Relaxed structures: R-3c LaAlO3(10-14) on Pnma YScO3(100)

1 cell of LaAlO3(10-14) on 1 of YScO3(100), with [1-210] along [001]; the film is strained by +4.4% and +1.3% in the plane and −1.4% along its normal. The learned potential PET-MAD placed the film on the substrate, for up to three pairs of terminations. DFT then relaxed up to 6 Å on each side of the interface, with the rest of the substrate held and the rest of the film rigid, and the same atoms of each slab alone.

The interface (14 Al, 14 La, 84 O, 14 Sc and 14 Y atoms), relaxed in r2SCAN+rVV10:
140
Lattice="5.4169 0 0 0 7.8883 0 0 0 50.4" pbc="T T F"
O 3.432 0.138 6.51
O 3.432 3.809 6.509
O 0.574 1.974 6.957
Y 2.796 5.918 7.183
Sc 5.248 0.116 7.366
Sc 5.247 3.831 7.365
Y 2.654 1.975 7.52
O 4.911 5.918 7.52
O 1.573 4.487 8.465
O 1.574 7.346 8.465
O 4.4 0.506 9.114
O 4.399 3.435 9.112
O 1.989 1.973 9.787
Y 0.148 5.917 9.781
Sc 2.673 0.02 10.15
Sc 2.672 3.925 10.15
O 3.386 5.917 10.397
Y 5.303 1.973 10.54
O 1.044 4.484 11.295
O 1.046 7.349 11.296
O 3.734 0.532 11.906
O 3.734 3.413 11.906
Y 2.606 5.916 12.644
O 0.702 1.972 12.682
Sc 0 0 13.008
Sc 0 3.944 13.008
O 4.715 5.916 13.334
Y 2.811 1.972 13.372
O 1.683 4.476 14.11
O 1.683 7.357 14.11
O 4.392 0.532 14.764
O 4.392 3.413 14.764
O 2.006 1.972 15.54
Y 0.102 5.916 15.502
Sc 2.708 0 15.866
Sc 2.708 3.944 15.866
Y 5.314 1.972 16.229
O 3.41 5.916 16.192
O 1.025 4.476 16.967
O 1.025 7.357 16.967
O 3.734 0.532 17.621
O 3.734 3.413 17.621
O 0.702 1.972 18.397
Y 2.606 5.916 18.359
Sc 0 0 18.723
Sc 0 3.944 18.723
O 4.715 5.916 19.049
Y 2.811 1.972 19.087
O 1.683 4.476 19.825
O 1.683 7.357 19.825
O 4.393 0.531 20.46
O 4.394 3.41 20.458
Y 0.116 5.918 21.218
O 2.005 1.972 21.26
Sc 2.724 3.954 21.57
Sc 2.722 7.879 21.572
Y 5.298 1.967 21.93
O 3.427 5.917 21.947
O 1.076 4.496 22.689
O 1.065 7.351 22.682
O 3.778 3.369 23.24
O 3.775 0.562 23.256
O 0.653 1.975 24.209
Y 2.617 5.918 24.158
Sc 5.401 3.974 24.363
Sc 5.408 7.861 24.372
O 4.773 5.919 24.658
Y 2.819 1.965 24.761
O 1.642 4.325 25.614
O 1.681 7.527 25.572
O 4.173 3.54 25.943
O 4.208 0.394 25.999
O 2.4 1.979 27.108
Al 2.784 4.007 27.113
La 0.075 5.913 27.089
Al 2.768 7.84 27.122
La 0.013 1.984 27.288
O 3.079 5.928 27.259
O 1.26 7.712 28.297
O 1.355 4.137 28.398
O 4.067 3.773 28.491
O 3.97 0.2 28.601
O 0.243 1.988 29.795
La 2.754 1.998 29.797
Al 0.009 3.986 29.783
La 2.743 5.922 29.761
O 5.254 5.935 29.786
Al 0.037 7.879 29.782
O 4.034 3.832 31.043
O 1.523 7.776 30.96
O 1.329 4.098 31.14
O 4.236 0.145 31.225
Al 2.748 0.026 32.413
La 0.036 1.999 32.412
O 2.592 1.997 32.411
Al 2.749 3.969 32.413
La 0.045 5.943 32.412
O 2.905 5.941 32.413
O 4.228 3.862 33.609
O 1.268 7.808 33.608
O 3.976 0.138 33.853
O 1.521 4.081 33.852
Al 0.041 0.033 35.046
O 0.196 2.004 35.047
La 2.754 2.006 35.045
Al 0.04 3.978 35.046
O 5.301 5.948 35.045
La 2.745 5.95 35.046
O 3.977 3.871 36.242
O 1.519 7.814 36.242
O 4.229 0.144 36.485
O 1.268 4.09 36.486
Al 2.748 0.041 37.68
La 0.036 2.014 37.68
O 2.592 2.011 37.679
Al 2.749 3.984 37.68
La 0.045 5.958 37.679
O 2.905 5.956 37.681
O 4.295 3.906 38.801
O 1.202 7.853 38.802
O 3.935 0.119 39.176
O 1.562 4.061 39.177
Al 0.037 0.046 40.314
O 0.123 2.021 40.336
La 2.743 2.027 40.302
Al 0.044 3.99 40.315
La 2.755 5.972 40.302
O 5.377 5.964 40.334
O 1.574 0.006 41.323
O 3.924 3.952 41.326
O 4.251 0.093 41.939
O 1.248 4.038 41.946
Al 2.542 0.049 42.831
Al 2.958 3.993 42.833
O 2.697 2.028 42.898
O 2.803 5.976 42.9
La 0.057 2.033 43.021
La 0.026 5.979 43.02
O 1.084 0.035 43.91
O 4.41 3.978 43.915

The strained slab of R-3c LaAlO3(10-14) alone (14 Al, 14 La and 42 O atoms), relaxed in r2SCAN+rVV10:
70
Lattice="5.4169 0 0 0 7.8883 0 0 0 32" pbc="T T F"
O 4.41 0.023 7.13
O 1.093 3.967 7.13
La 0.052 1.975 8.01
La 0.033 5.919 8.01
O 2.709 1.977 8.14
O 2.793 5.921 8.141
Al 2.961 0.012 8.208
Al 2.542 3.956 8.208
O 4.254 3.918 9.092
O 1.248 7.863 9.092
O 3.921 0.05 9.716
O 1.581 3.993 9.716
Al 0.044 0.016 10.726
O 0.12 1.986 10.696
La 2.744 1.978 10.74
Al 0.04 3.96 10.726
La 2.757 5.923 10.74
O 5.381 5.93 10.695
O 3.935 3.889 11.861
O 1.566 7.832 11.861
O 4.297 0.099 12.239
O 1.204 4.044 12.239
Al 2.75 0.024 13.367
La 0.037 1.997 13.367
O 2.594 1.995 13.366
Al 2.75 3.968 13.367
La 0.047 5.941 13.366
O 2.906 5.939 13.368
O 4.229 3.861 14.563
O 1.27 7.806 14.563
O 3.978 0.136 14.807
O 1.522 4.079 14.806
Al 0.042 0.031 16.001
O 0.197 2.003 16.002
La 2.755 2.005 16
Al 0.041 3.976 16.001
La 2.746 5.949 16
O 5.302 5.947 15.999
O 3.978 3.87 17.196
O 1.521 7.812 17.197
O 4.231 0.142 17.44
O 1.27 4.088 17.441
Al 2.75 0.039 18.635
La 0.037 2.012 18.634
O 2.594 2.01 18.633
Al 2.75 3.983 18.634
La 0.047 5.956 18.634
O 2.906 5.954 18.635
O 4.296 3.904 19.755
O 1.204 7.851 19.756
O 3.937 0.117 20.131
O 1.564 4.06 20.132
Al 0.038 0.045 21.269
O 0.125 2.02 21.291
La 2.744 2.026 21.256
Al 0.045 3.989 21.27
La 2.757 5.971 21.256
O 5.379 5.963 21.288
O 1.576 0.005 22.278
O 3.925 3.95 22.28
O 4.252 0.091 22.893
O 1.249 4.036 22.9
Al 2.543 0.047 23.786
Al 2.959 3.992 23.788
O 2.698 2.026 23.852
O 2.805 5.974 23.854
La 0.058 2.032 23.976
La 0.027 5.977 23.975
O 1.085 0.033 24.865
O 4.412 3.976 24.87

The interface (14 Al, 14 La, 84 O, 14 Sc and 14 Y atoms), relaxed in r2SCAN+rVV10:
140
Lattice="5.4169 0 0 0 7.8883 0 0 0 51.2" pbc="T T F"
O 3.432 0.138 6.877
O 3.432 3.809 6.876
O 0.574 1.974 7.324
Y 2.796 5.918 7.55
Sc 5.248 0.116 7.733
Sc 5.247 3.831 7.732
Y 2.654 1.975 7.887
O 4.911 5.918 7.886
O 1.573 4.487 8.832
O 1.574 7.346 8.832
O 4.4 0.506 9.481
O 4.399 3.435 9.479
Y 0.148 5.917 10.148
O 1.989 1.973 10.154
Sc 2.673 0.02 10.517
Sc 2.672 3.925 10.517
O 3.386 5.917 10.764
Y 5.303 1.973 10.907
O 1.044 4.484 11.662
O 1.046 7.349 11.663
O 3.734 0.532 12.274
O 3.734 3.413 12.274
O 0.702 1.972 13.049
Y 2.606 5.916 13.011
Sc 0 0 13.375
Sc 0 3.944 13.375
Y 2.811 1.972 13.739
O 4.715 5.916 13.701
O 1.683 4.476 14.477
O 1.683 7.357 14.477
O 4.392 0.532 15.131
O 4.392 3.413 15.131
O 2.006 1.972 15.907
Y 0.102 5.916 15.869
Sc 2.708 0 16.233
Sc 2.708 3.944 16.233
Y 5.314 1.972 16.596
O 3.41 5.916 16.558
O 1.025 4.476 17.334
O 1.025 7.357 17.334
O 3.734 0.532 17.988
O 3.734 3.413 17.988
Y 2.606 5.916 18.726
O 0.702 1.972 18.764
Sc 0 0 19.09
Sc 0 3.944 19.09
O 4.715 5.916 19.416
Y 2.811 1.972 19.454
O 1.683 4.476 20.192
O 1.683 7.357 20.192
O 4.393 0.53 20.828
O 4.394 3.41 20.825
O 2.005 1.971 21.628
Y 0.115 5.918 21.585
Sc 2.724 3.953 21.937
Sc 2.722 7.878 21.939
Y 5.297 1.968 22.297
O 3.426 5.916 22.315
O 1.074 4.494 23.055
O 1.066 7.349 23.05
O 3.774 0.56 23.624
O 3.778 3.366 23.607
Y 2.617 5.921 24.526
O 0.653 1.975 24.576
Sc 5.4 3.974 24.73
Sc 5.408 7.861 24.74
O 4.773 5.919 25.025
Y 2.818 1.965 25.128
O 1.681 7.527 25.94
O 1.641 4.326 25.981
O 4.172 3.539 26.31
O 4.208 0.394 26.367
O 2.4 1.978 27.475
Al 2.784 4.007 27.481
La 0.074 5.913 27.456
Al 2.768 7.84 27.49
O 3.078 5.929 27.626
La 0.012 1.984 27.655
O 1.26 7.712 28.665
O 1.355 4.138 28.766
O 4.067 3.773 28.858
O 3.969 0.2 28.969
La 2.743 5.923 30.129
Al 0.037 7.879 30.149
O 0.243 1.988 30.162
La 2.754 1.999 30.164
Al 0.008 3.986 30.15
O 5.254 5.935 30.153
O 1.522 7.777 31.328
O 4.034 3.832 31.41
O 1.329 4.098 31.508
O 4.235 0.145 31.591
Al 2.748 0.026 32.78
La 0.036 1.999 32.78
O 2.592 1.997 32.779
Al 2.749 3.97 32.78
La 0.045 5.943 32.779
O 2.904 5.941 32.781
O 4.228 3.862 33.976
O 1.268 7.808 33.976
O 3.976 0.138 34.22
O 1.521 4.081 34.219
Al 0.04 0.033 35.414
O 0.196 2.004 35.414
La 2.753 2.006 35.413
Al 0.04 3.978 35.414
O 5.301 5.948 35.412
La 2.744 5.951 35.413
O 3.976 3.872 36.609
O 1.519 7.814 36.61
O 4.229 0.144 36.853
O 1.268 4.09 36.854
Al 2.748 0.041 38.047
La 0.036 2.014 38.047
O 2.592 2.012 38.046
Al 2.749 3.985 38.047
La 0.045 5.958 38.047
O 2.904 5.956 38.048
O 4.292 3.886 39.171
O 4.091 0.15 39.355
O 1.378 7.822 39.362
O 1.556 4.095 39.534
La 2.718 1.989 40.633
Al 0.022 0.047 40.689
O 0.2 2.022 40.679
Al 0.043 3.989 40.687
La 2.698 6.003 40.697
O 5.334 5.957 40.706
O 3.909 3.872 41.712
O 4.013 0.174 41.829
O 1.31 7.854 42.165
O 1.211 4.067 42.295
Al 2.889 0.085 43.217
Al 2.858 3.954 43.176
O 2.802 5.975 43.225
O 2.559 2.007 43.304
La 5.317 2.024 43.356
La 5.255 5.969 43.424
O 4.335 0.08 44.347
O 4.31 3.958 44.274

The strained slab of R-3c LaAlO3(10-14) alone (14 Al, 14 La and 42 O atoms), relaxed in r2SCAN+rVV10:
70
Lattice="5.4169 0 0 0 7.8883 0 0 0 32" pbc="T T F"
O 4.323 0.051 7.141
O 4.34 3.929 7.07
La 5.347 1.993 8.043
La 5.287 5.928 7.967
O 2.548 1.997 8.094
Al 2.871 0.052 8.226
Al 2.898 3.925 8.189
O 2.792 5.923 8.165
O 1.22 7.822 9.117
O 1.301 4.044 9.221
O 4.004 3.824 9.58
O 3.908 0.136 9.695
Al 0.044 0.018 10.719
O 0.208 1.983 10.72
Al 0.019 3.961 10.718
La 2.706 5.906 10.708
O 5.323 5.939 10.69
La 2.723 2.013 10.778
O 1.554 7.793 11.875
O 1.381 4.079 12.038
O 4.093 3.85 12.052
O 4.287 0.122 12.23
Al 2.749 0.024 13.366
La 0.037 1.997 13.366
O 2.593 1.995 13.365
Al 2.749 3.968 13.366
La 0.046 5.941 13.366
O 2.905 5.939 13.367
O 4.228 3.861 14.562
O 1.269 7.807 14.562
O 3.977 0.137 14.806
O 1.521 4.079 14.805
Al 0.041 0.031 16
O 0.197 2.003 16.001
La 2.754 2.005 15.999
Al 0.041 3.976 16
La 2.745 5.949 15.999
O 5.301 5.947 15.999
O 3.977 3.87 17.195
O 1.52 7.812 17.196
O 4.23 0.142 17.439
O 1.269 4.088 17.44
Al 2.749 0.039 18.634
La 0.037 2.012 18.633
O 2.593 2.01 18.632
Al 2.749 3.983 18.634
La 0.046 5.956 18.633
O 2.905 5.954 18.634
O 4.293 3.884 19.757
O 4.092 0.148 19.941
O 1.379 7.82 19.948
O 1.557 4.093 20.12
La 2.719 1.987 21.219
Al 0.023 0.046 21.275
O 0.201 2.02 21.265
Al 0.043 3.987 21.273
La 2.699 6.001 21.283
O 5.335 5.955 21.292
O 3.91 3.87 22.298
O 4.013 0.173 22.415
O 1.311 7.853 22.751
O 1.212 4.066 22.881
Al 2.89 0.084 23.803
Al 2.859 3.952 23.762
O 2.803 5.973 23.811
O 2.56 2.005 23.89
La 5.317 2.022 23.943
La 5.256 5.967 24.01
O 4.336 0.078 24.934
O 4.311 3.956 24.861

The interface (14 Al, 14 La, 84 O, 14 Sc and 14 Y atoms), relaxed in r2SCAN+rVV10:
140
Lattice="5.4169 0 0 0 7.8883 0 0 0 51.2" pbc="T T F"
O 3.432 0.138 6.86
O 3.432 3.809 6.859
O 0.574 1.974 7.307
Y 2.796 5.918 7.533
Sc 5.248 0.116 7.717
Sc 5.247 3.831 7.716
Y 2.654 1.975 7.871
O 4.911 5.918 7.87
O 1.573 4.487 8.816
O 1.574 7.346 8.815
O 4.4 0.506 9.464
O 4.399 3.435 9.463
O 1.989 1.973 10.138
Y 0.148 5.917 10.131
Sc 2.673 0.02 10.5
Sc 2.672 3.925 10.501
O 3.386 5.917 10.748
Y 5.303 1.973 10.891
O 1.044 4.484 11.646
O 1.046 7.349 11.646
O 3.734 0.532 12.257
O 3.734 3.413 12.257
O 0.702 1.972 13.033
Y 2.606 5.916 12.995
Sc 0 0 13.359
Sc 0 3.944 13.359
Y 2.811 1.972 13.723
O 4.715 5.916 13.685
O 1.683 4.476 14.46
O 1.683 7.357 14.46
O 4.392 0.532 15.114
O 4.392 3.413 15.114
O 2.006 1.972 15.89
Y 0.102 5.916 15.852
Sc 2.708 0 16.216
Sc 2.708 3.944 16.216
O 3.41 5.916 16.542
Y 5.314 1.972 16.58
O 1.025 4.476 17.318
O 1.025 7.357 17.318
O 3.734 0.532 17.972
O 3.734 3.413 17.972
O 0.702 1.972 18.748
Y 2.606 5.916 18.71
Sc 0 0 19.073
Sc 0 3.944 19.073
Y 2.811 1.972 19.437
O 4.715 5.916 19.4
O 1.683 4.476 20.175
O 1.683 7.357 20.175
O 4.35 0.545 20.743
O 4.356 3.389 20.755
Y 0.131 5.931 21.607
O 2.095 1.98 21.831
Sc 2.764 4.015 21.919
Sc 2.733 7.809 21.883
Y 5.287 1.946 22.236
O 3.445 5.914 22.251
O 1.088 4.582 23.134
O 1.067 7.353 23.051
O 3.945 0.379 23.495
O 3.988 3.505 23.51
O 0.486 2.011 24.373
Y 2.66 1.908 24.451
Y 2.515 5.963 24.483
Sc 0.093 3.878 24.917
Sc 5.324 0.113 24.988
O 1.867 0.105 25.445
O 2.128 3.768 25.417
O 4.368 6.111 25.793
O 4.077 1.465 26.216
O 1.465 5.818 26.516
O 5.165 3.738 27.204
Al 5.343 5.876 27.438
La 2.607 7.721 27.545
Al 5.116 1.856 27.642
La 2.519 3.941 27.584
O 0.008 7.81 27.752
O 1.206 2.059 28.737
O 3.826 5.802 28.718
O 3.873 1.882 28.912
O 1.052 5.579 28.976
Al 2.529 1.882 30.184
La 5.219 3.852 30.192
Al 2.469 5.782 30.198
La 5.23 7.741 30.197
O 2.357 7.765 30.16
O 2.668 3.845 30.306
O 3.902 1.702 31.467
O 1.18 1.958 31.515
O 1.116 5.713 31.494
O 3.841 5.936 31.51
Al 5.215 1.862 32.821
La 2.503 3.835 32.821
O 5.059 3.832 32.819
Al 5.216 5.805 32.821
La 2.512 7.779 32.82
O 5.372 7.777 32.822
O 3.735 1.756 34.016
O 1.278 5.698 34.017
O 1.027 1.974 34.261
O 3.988 5.916 34.26
Al 2.508 1.869 35.455
O 2.663 3.84 35.455
La 5.221 3.842 35.454
Al 2.507 5.813 35.455
O 2.351 7.784 35.453
La 5.212 7.786 35.454
O 3.986 1.761 36.651
O 1.027 5.707 36.65
O 1.28 1.98 36.893
O 3.735 5.925 36.895
Al 5.215 1.877 38.088
La 2.503 3.85 38.088
O 5.059 3.847 38.087
Al 5.216 5.82 38.088
La 2.512 7.794 38.087
O 5.372 7.792 38.089
O 1.203 1.988 39.35
O 3.813 5.929 39.351
O 3.898 1.768 39.454
O 1.119 5.711 39.451
Al 2.482 1.874 40.729
O 2.639 3.838 40.747
La 5.225 3.859 40.721
Al 2.532 5.819 40.73
O 2.38 7.784 40.745
La 5.206 7.802 40.721
O 1.008 1.947 41.81
O 4.007 5.894 41.809
O 3.754 1.782 42.308
O 1.262 5.727 42.3
Al 0.02 1.876 43.283
O 5.126 3.827 43.349
Al 4.995 5.819 43.282
O 5.31 7.764 43.35
La 2.532 3.825 43.433
La 2.482 7.766 43.433
O 1.484 1.894 44.361
O 3.525 5.842 44.359

The strained slab of R-3c LaAlO3(10-14) alone (14 Al, 14 La and 42 O atoms), relaxed in r2SCAN+rVV10:
70
Lattice="5.4169 0 0 0 7.8883 0 0 0 32" pbc="T T F"
O 3.535 1.845 7.092
O 1.484 5.788 7.092
La 2.526 3.863 8.006
La 2.494 7.807 8.006
O 5.134 3.854 8.101
O 5.302 7.799 8.099
Al 4.994 1.867 8.167
Al 0.025 5.811 8.167
O 1.265 1.948 9.138
O 3.754 5.893 9.137
O 4.012 1.786 9.637
O 1.006 5.732 9.638
Al 2.539 1.862 10.721
O 2.646 3.839 10.694
La 5.225 3.833 10.731
Al 2.48 5.807 10.721
O 2.374 7.783 10.696
La 5.211 7.778 10.731
O 1.122 1.969 11.992
O 3.898 5.913 11.991
O 3.819 1.737 12.096
O 1.201 5.681 12.097
Al 5.218 1.861 13.367
La 2.505 3.834 13.366
O 5.062 3.831 13.365
Al 5.218 5.804 13.367
La 2.514 7.777 13.366
O 5.374 7.776 13.367
O 3.737 1.755 14.562
O 1.28 5.697 14.563
O 1.029 1.973 14.807
O 3.99 5.915 14.806
Al 2.51 1.867 16
O 2.665 3.839 16.001
La 5.223 3.841 15.999
Al 2.509 5.812 16
O 2.353 7.783 15.999
La 5.214 7.785 16
O 3.989 1.76 17.196
O 1.029 5.706 17.196
O 1.282 1.979 17.439
O 3.737 5.924 17.44
Al 5.218 1.876 18.634
La 2.505 3.849 18.634
O 5.062 3.846 18.633
Al 5.218 5.819 18.634
La 2.514 7.793 18.633
O 5.374 7.791 18.635
O 1.205 1.987 19.895
O 3.815 5.928 19.896
O 3.9 1.767 20
O 1.121 5.71 19.997
Al 2.484 1.873 21.275
O 2.641 3.837 21.293
La 5.227 3.858 21.267
Al 2.534 5.818 21.275
O 2.382 7.783 21.29
La 5.208 7.801 21.266
O 1.01 1.946 22.356
O 4.009 5.893 22.355
O 1.264 5.726 22.846
O 3.756 1.781 22.854
Al 0.022 1.875 23.829
Al 4.997 5.818 23.828
O 5.128 3.826 23.895
O 5.312 7.763 23.896
La 2.534 3.824 23.978
La 2.484 7.766 23.979
O 1.486 1.893 24.907
O 3.527 5.841 24.904
